Relaxed structures from a DFT study of gaseous BrF5; name: bromine pentafluoride

They can include metastable forms and fragments. An ion may have rearranged or come apart. Learned potentials proposed many of the starting structures.

The neutral form of BrF5 (1 Br and 5 F atoms, singlet), relaxed in ωB97X-D3(BJ):
6
pbc="F F F"
Br -0.155 -0.369 0.02
F -1.142 0.162 -1.342
F 0.509 1.2 -0.067
F -1.313 0.372 1.124
F 1.139 -0.786 -1.103
F 0.963 -0.579 1.368

The cation of BrF5 (1 Br and 5 F atoms, charge +1, doublet), relaxed in ωB97X-D3(BJ):
6
pbc="F F F"
Br -0.097 -0.23 0.018
F -1.162 0.073 -1.287
F 0.542 1.291 -0.101
F -1.289 0.317 1.119
F 1.064 -0.848 -1.077
F 0.941 -0.604 1.329

The anion of BrF5 (1 Br and 5 F atoms, charge -1, doublet), relaxed in ωB97X-D3(BJ):
6
pbc="F F F"
Br -0.142 -0.345 0.021
F -1.259 0.044 -1.408
F 0.68 1.658 -0.104
F -1.432 0.28 1.2
F 1.163 -0.936 -1.158
F 0.989 -0.701 1.449
